Relaxed surfaces of Ti15S28 (P321)

Miller indices refer to the conventional cell with roughly a = 9.0 Å, c = 11.9 Å. A slab's termination, or an adsorbate's site, needn't be the most stable one. Unless it was free, the lattice is the bulk crystal's, which may come from another functional.

A (0001) slab (28 S and 15 Ti atoms, net moment 0.5 μB), relaxed in r2SCAN+rVV10:
43
Lattice="9.0133 0 0 -4.5066 7.8057 0 0 0 23.4808" pbc="T T F"
S -0.65 1.883 7.334
S 3.201 6.301 7.334
S -2.551 7.427 7.334
S 5.187 0.733 7.377
S 2.548 2.947 7.377
S 5.785 4.126 7.377
S 0 5.204 7.355
Ti 0 0 8.674
Ti 3.309 1.07 8.745
Ti 6.432 2.33 8.745
Ti 3.779 4.405 8.745
Ti 0.595 3.367 8.778
Ti -1.888 5.607 8.778
Ti 1.293 6.637 8.778
S 7.122 0.385 10.198
S 1.279 1.445 10.198
S 4.507 2.602 10.181
S -1.29 3.732 10.202
S 1.92 4.823 10.202
S 5.119 5.976 10.198
S -0.63 7.057 10.202
Ti 0 0 11.74
S 3.877 0.749 13.279
S 0.612 1.83 13.283
S 6.426 2.983 13.279
S 3.217 4.074 13.279
S 0 5.204 13.3
S -3.228 6.36 13.283
S 2.616 7.421 13.283
Ti 5.8 1.169 14.703
Ti 2.619 2.198 14.703
Ti -0.728 3.401 14.736
Ti 5.101 4.439 14.703
Ti 1.925 5.475 14.736
Ti -1.198 6.736 14.736
Ti 0 0 14.807
S 1.956 0.379 16.147
S 7.707 1.505 16.147
S 4.507 2.602 16.126
S 1.278 3.68 16.104
S -1.959 4.859 16.104
S 3.857 5.922 16.147
S 0.68 7.073 16.104
